Relaxed structures: P63/mmc MoS2(0001) on Fm-3m CaF2(111)

4 cells of MoS2(0001) on 3 of CaF2(111), with [2-1-10] along [1-21]; the film is strained by +4.7% and +4.7% in the plane and −1.9% along its normal. The learned potential PET-MAD placed the film on the substrate, for up to three pairs of terminations. DFT then relaxed up to 6 Å on each side of the interface, with the rest of the substrate held and the rest of the film rigid, and the same atoms of each slab alone.

The strained slab of P63/mmc MoS2(0001) alone (16 Mo and 32 S atoms), relaxed in r2SCAN+rVV10:
48
Lattice="0 6.6465 0 -5.7561 -3.3233 0 0 0 34.56" pbc="T T F"
S -4.436 0.551 6.638
S -1.558 2.213 6.639
S -4.436 3.874 6.638
S -1.558 5.536 6.638
Mo -3.476 -1.111 8.149
Mo -0.598 0.551 8.149
Mo -3.476 2.213 8.149
Mo -0.598 3.874 8.149
S -4.436 0.551 9.66
S -1.558 2.213 9.66
S -4.436 3.874 9.66
S -1.558 5.536 9.66
S -3.481 -1.115 12.723
S -0.603 0.547 12.723
S -3.481 2.208 12.723
S -0.603 3.87 12.723
Mo -4.44 0.546 14.238
Mo -1.562 2.207 14.238
Mo -4.44 3.869 14.238
Mo -1.562 5.53 14.238
S -3.482 -1.118 15.755
S -0.604 0.544 15.755
S -3.482 2.206 15.755
S -0.604 3.867 15.755
S -4.44 0.545 18.808
S -1.562 2.206 18.808
S -4.44 3.868 18.808
S -1.562 5.529 18.808
Mo -3.482 -1.116 20.323
Mo -0.604 0.545 20.323
Mo -3.482 2.207 20.323
Mo -0.604 3.869 20.323
S -4.441 0.544 21.839
S -1.563 2.205 21.839
S -4.441 3.867 21.839
S -1.563 5.529 21.839
S -3.482 -1.108 24.881
S -0.604 0.554 24.881
S -3.482 2.215 24.881
S -0.604 3.877 24.881
Mo -4.44 0.551 26.397
Mo -1.562 2.213 26.397
Mo -4.44 3.874 26.397
Mo -1.562 5.536 26.397
S -3.481 -1.111 27.912
S -0.603 0.551 27.912
S -3.481 2.212 27.912
S -0.603 3.874 27.912
